Relaxed surfaces of NiZnF6 (R-3)

Miller indices refer to the conventional cell with roughly a = 4.7 Å, c = 13.2 Å. A slab's termination, or an adsorbate's site, needn't be the most stable one. Unless it was free, the lattice is the bulk crystal's, which may come from another functional.

A (01-12) slab (18 F, 3 Ni and 3 Zn atoms), relaxed in r2SCAN+rVV10:
24
Lattice="4.7628 0 0 0 5.1573 0 0 0 24.2105" pbc="T T F"
F 0.623 0.572 6.941
F 3.925 2.265 8.033
F 3.301 4.968 8.059
Ni 4.75 0.752 8.533
Zn 2.44 3.35 8.745
F 1.43 1.696 9.005
F 0.784 4.381 9.02
F 4.092 0.957 10.225
F 3.193 3.532 10.543
F 0.985 2.793 11.505
F 1.618 0.07 11.558
Zn 0 1.138 12.105
Ni 2.381 3.717 12.105
F 3.145 2.206 12.653
F 3.778 4.641 12.705
F 1.57 3.902 13.668
F 0.67 1.319 13.986
F 3.333 0.581 15.205
F 3.979 3.053 15.19
Zn 2.323 4.084 15.465
Ni 0.013 1.525 15.677
F 0.838 0.012 16.177
F 1.462 2.466 16.152
F 4.14 1.705 17.269

A (0001) slab (36 F, 6 Ni and 6 Zn atoms), relaxed in r2SCAN+rVV10:
48
Lattice="4.7628 0 0 0 8.2495 0 0 0 27.0693" pbc="T T F"
F 3.056 0.339 7.989
F 0.739 6.573 8.032
F 0.927 1.533 8.11
F 3.372 5.356 8.13
F 3.062 2.798 8.199
F 0.728 4.111 8.226
Zn 0.013 8.182 8.77
Ni 2.369 1.54 9.115
Ni 0.009 5.36 9.124
F 1.627 0.113 10.083
F 3.861 1.389 10.129
F 4.013 6.809 10.097
F 1.462 5.503 10.232
F 1.66 2.657 10.286
F 4.023 4.228 10.272
Zn 2.379 6.814 11.326
Zn 0.003 2.803 11.38
F 0.664 1.275 12.48
F 3.119 2.871 12.508
F 0.932 4.138 12.515
F 3.115 5.393 12.528
F 0.773 7.027 12.497
F 3.316 8.172 12.483
Ni 0 0 13.535
Ni 2.381 4.125 13.535
F 1.648 2.856 14.541
F 1.447 0.077 14.586
F 3.989 1.223 14.572
F 3.831 4.111 14.554
F 1.644 5.378 14.561
F 4.099 6.974 14.589
Zn 2.383 1.436 15.743
Zn 4.76 5.446 15.69
F 3.301 2.746 16.838
F 0.74 4.022 16.797
F 3.103 5.593 16.783
F 0.902 6.86 16.941
F 0.75 1.44 16.972
F 3.136 8.136 16.986
Ni 4.754 2.89 17.945
Ni 2.393 6.71 17.954
Zn 4.749 0.068 18.299
F 4.034 4.138 18.844
F 1.391 2.894 18.94
F 1.701 5.451 18.87
F 4.024 1.677 19.038
F 3.836 6.716 18.96
F 1.707 7.91 19.08

A (01-12) slab (30 F, 5 Ni and 5 Zn atoms), relaxed in r2SCAN+rVV10 with the first 14 atoms held:
40
Lattice="4.7628 0 0 0 5.1573 0 0 0 31.1895" pbc="T T F"
F 3.134 2.184 12.603
F 3.831 4.607 12.628
F 1.685 3.912 13.731
F 0.697 1.323 13.969
F 3.313 0.628 15.072
F 4.01 3.051 15.097
Ni 0 1.518 15.595
Zn 2.381 4.096 15.595
F 1.449 2.408 16.117
F 0.753 5.142 16.093
F 4.066 1.712 17.22
F 3.078 4.281 17.459
F 1.629 0.852 18.586
F 0.932 3.586 18.562
F 0.615 0.58 6.916
F 3.901 2.269 7.999
F 3.286 4.97 8.021
Ni 4.73 0.758 8.503
Zn 2.418 3.356 8.711
F 1.402 1.708 8.99
F 0.767 4.393 9.001
F 4.067 0.959 10.189
F 3.133 3.525 10.514
F 1.627 0.084 11.593
F 0.951 2.819 11.56
Zn 4.752 1.135 12.061
Ni 2.386 3.716 12.114
Zn 0.011 1.9 19.128
Ni 2.377 4.476 19.075
F 3.812 0.217 19.63
F 3.136 2.951 19.596
F 1.63 4.668 20.676
F 0.695 2.077 21
F 3.361 1.328 22.199
F 3.996 3.8 22.189
Zn 2.345 4.837 22.479
Ni 0.033 2.277 22.686
F 0.862 0.767 23.191
F 1.477 3.223 23.169
F 4.148 2.455 24.274
